Relaxed structures from a DFT study of the Σ37 (610)[001] symmetric tilt grain boundary in fcc Au

They can include metastable forms and reference structures, such as a clean host or a free molecule. Learned potentials proposed many of the starting structures, and made any amorphous part.

The cleaved cell (Au150), relaxed in r2SCAN:
150
Lattice="8.249 0 0 -2.0622 12.5441 0 0 0 39.1254" pbc="T T F"
Au 5.303 8.222 6.619
Au 7.423 4.008 7.812
Au 5.375 5.883 7.976
Au 1.117 5.974 8.025
Au 3.118 7.945 8.209
Au -0.725 8.134 8.199
Au 1.249 10.107 8.518
Au 5.359 10.176 8.483
Au -0.821 12.042 8.782
Au 3.291 12.05 8.769
Au 3.296 1.35 9.036
Au 7.419 1.473 8.996
Au 1.407 3.38 9.25
Au 5.175 3.392 9.265
Au 3.27 5.501 9.773
Au -0.89 5.705 10.008
Au 5.298 7.707 10.224
Au 1.213 7.732 10.26
Au 3.304 9.721 10.52
Au -0.874 9.72 10.563
Au 5.343 11.768 10.806
Au 1.226 11.723 10.865
Au 1.203 1.236 11.109
Au 5.368 1.24 11.105
Au 3.274 3.216 11.433
Au 7.412 3.251 11.431
Au 1.239 5.275 11.827
Au 5.287 5.28 11.84
Au 3.264 7.361 12.198
Au -0.859 7.394 12.277
Au 1.231 9.434 12.61
Au 5.32 9.43 12.594
Au -0.859 11.428 12.882
Au 3.291 11.424 12.889
Au 3.278 0.859 13.165
Au 7.407 0.862 13.162
Au 1.226 2.884 13.47
Au 5.334 2.889 13.456
Au 7.392 4.944 13.773
Au 3.274 4.959 13.829
Au 1.264 7.081 14.196
Au 5.266 7.073 14.219
Au -0.859 9.144 14.641
Au 3.284 9.121 14.696
Au 1.235 11.095 14.987
Au 5.318 11.061 15.019
Au 5.351 0.516 15.234
Au 1.208 0.477 15.258
Au 3.272 2.513 15.475
Au 7.41 2.54 15.464
Au 1.222 4.665 15.756
Au 5.324 4.657 15.782
Au -0.872 6.739 16.02
Au 3.275 6.77 16.281
Au 1.2 8.872 16.69
Au 5.344 8.767 16.751
Au -0.862 10.722 17.211
Au 3.358 0.176 17.281
Au 7.339 0.185 17.278
Au 3.304 10.611 17.442
Au 1.214 2.132 17.519
Au 5.36 2.239 17.552
Au 3.267 4.271 17.653
Au 7.405 4.329 17.653
Au 0.945 6.559 18.119
Au 6.4 6.907 18.557
Au 3.547 6.665 19.104
Au 5.376 0.022 19.503
Au 3.221 1.969 19.545
Au 1.226 4.139 19.523
Au 5.356 4.325 19.476
Au 1.948 9.004 19.476
Au 7.478 2.013 19.555
Au 4.755 9.15 19.551
Au 0.608 11.421 19.588
Au 6.106 11.559 19.604
Au -0.765 8.823 20.305
Au 1.216 6.605 20.914
Au 5.449 6.636 21.106
Au 3.297 4.506 21.327
Au 7.424 4.475 21.338
Au 5.357 2.367 21.52
Au 1.238 2.235 21.577
Au 3.305 10.715 21.582
Au 3.428 0.303 21.844
Au 7.3 0.309 21.863
Au -0.804 10.996 22.081
Au 1.274 8.992 22.376
Au 5.375 9.038 22.433
Au 3.289 6.944 22.879
Au -0.747 6.955 22.919
Au 1.248 4.818 23.249
Au 5.367 4.808 23.281
Au 3.301 2.734 23.552
Au 7.434 2.719 23.58
Au 1.251 0.668 23.89
Au 5.362 0.7 23.908
Au 1.275 11.229 24.172
Au 5.353 11.251 24.195
Au 3.312 9.285 24.43
Au -0.806 9.274 24.511
Au 1.279 7.243 24.892
Au 5.372 7.249 24.862
Au -0.807 5.186 25.233
Au 3.305 5.19 25.24
Au 1.244 3.121 25.564
Au 5.37 3.142 25.579
Au 3.297 1.077 25.884
Au 7.436 1.069 25.917
Au 3.323 11.561 26.231
Au -0.837 11.555 26.263
Au 1.255 9.529 26.558
Au 5.365 9.54 26.58
Au -0.815 7.563 26.916
Au 3.319 7.56 26.939
Au 5.38 5.558 27.248
Au 1.238 5.543 27.257
Au 3.3 3.525 27.575
Au 7.435 3.501 27.594
Au 1.253 1.436 27.888
Au 5.361 1.457 27.864
Au 1.244 11.832 28.158
Au 5.368 11.823 28.286
Au -0.824 9.811 28.7
Au 3.319 9.816 28.667
Au 1.257 7.92 29.024
Au 5.361 7.892 29.034
Au -0.799 5.892 29.284
Au 3.288 5.929 29.28
Au 1.218 3.85 29.6
Au 5.373 3.9 29.571
Au 7.437 1.711 29.853
Au 3.307 1.903 29.864
Au 3.199 12.255 30.029
Au -0.706 12.228 30.08
Au -0.805 8.096 31.129
Au 0.668 5.608 31.786
Au 6.135 5.59 31.806
Au 1.986 8.041 31.764
Au 4.734 8.101 31.784
Au 0.532 10.434 31.789
Au 5.993 10.631 31.838
Au 3.423 5.591 32.031
Au 3.267 10.48 32.108
Au 3.574 0.458 32.232
Au 4.852 3.036 32.19
Au 2.121 3.143 32.234
Au 7.6 3.176 32.218
Au 6.376 0.591 32.377
Au 0.82 0.731 32.506
